Relaxed surfaces of CuInSe2 (I-42d)

Miller indices refer to the conventional cell with roughly a = 5.7 Å, c = 11.5 Å. A slab's termination, or an adsorbate's site, needn't be the most stable one. Unless it was free, the lattice is the bulk crystal's, which may come from another functional.

A (110) slab (6 Cu, 6 In and 12 Se atoms), relaxed in r2SCAN+rVV10:
24
Lattice="7.054 0 0 -2.3915 6.6362 0 0 0 24.6853" pbc="T T F"
Se 2.166 5.652 6.911
Se 0.037 2.565 7.102
In 6.615 0.125 7.779
Cu 2.07 3.532 7.843
Cu 1.418 6.489 9.003
Se 3.536 2.306 9.204
In -1.13 3.37 9.268
Se -0.99 5.951 9.391
Se 2.443 5.851 11.13
Cu -2.33 6.634 11.279
In 2.402 3.247 11.362
Se -0.058 2.396 11.453
Se -1.254 5.714 13.233
In 1.207 6.565 13.323
Cu -1.135 3.316 13.406
Se 3.639 2.533 13.556
Se 0.206 2.632 15.295
In 0.065 0.052 15.417
Se 2.34 5.624 15.481
Cu 2.614 3.171 15.682
Cu 3.266 0.214 16.842
In 5.419 3.444 16.906
Se -1.159 5.883 17.584
Se 3.361 2.334 17.774

A (110) slab (10 Cu, 10 In and 20 Se atoms), relaxed in r2SCAN+rVV10 with the first 16 atoms held:
40
Lattice="7.054 0 0 -2.3915 6.6362 0 0 0 32.7957" pbc="T T F"
Se -1.27 5.722 13.253
In 3.527 0 13.356
Cu -1.196 3.318 13.356
Se 3.572 2.573 13.46
Se 0.045 2.573 15.28
In 0 0 15.384
Cu 2.331 3.318 15.384
Se 2.257 5.722 15.488
Se 3.452 2.404 17.308
Cu 3.527 0 17.412
In -1.196 3.318 17.412
Se -1.151 5.892 17.515
Se 2.376 5.892 19.336
Cu 0 0 19.439
In 2.331 3.318 19.439
Se -0.075 2.404 19.543
Se 2.091 5.689 6.918
Se -0.026 2.569 7.083
In 6.562 0.129 7.775
Cu 2.002 3.555 7.806
Cu 1.36 6.503 9.025
Se 3.469 2.323 9.153
In -1.196 3.376 9.248
Se -1.05 5.954 9.399
Se 2.38 5.888 11.159
In 2.322 3.283 11.288
Cu -2.377 6.628 11.298
Se -0.116 2.395 11.428
Se -1.312 5.713 21.368
Cu -1.181 3.31 21.498
In 1.127 6.601 21.508
Se 3.576 2.57 21.637
Se 0.145 2.636 23.397
In 0 0.058 23.547
Se 2.274 5.641 23.643
Cu 2.556 3.185 23.771
Cu 3.198 0.237 24.99
In 5.367 3.447 25.021
Se -1.222 5.887 25.713
Se 3.286 2.371 25.878
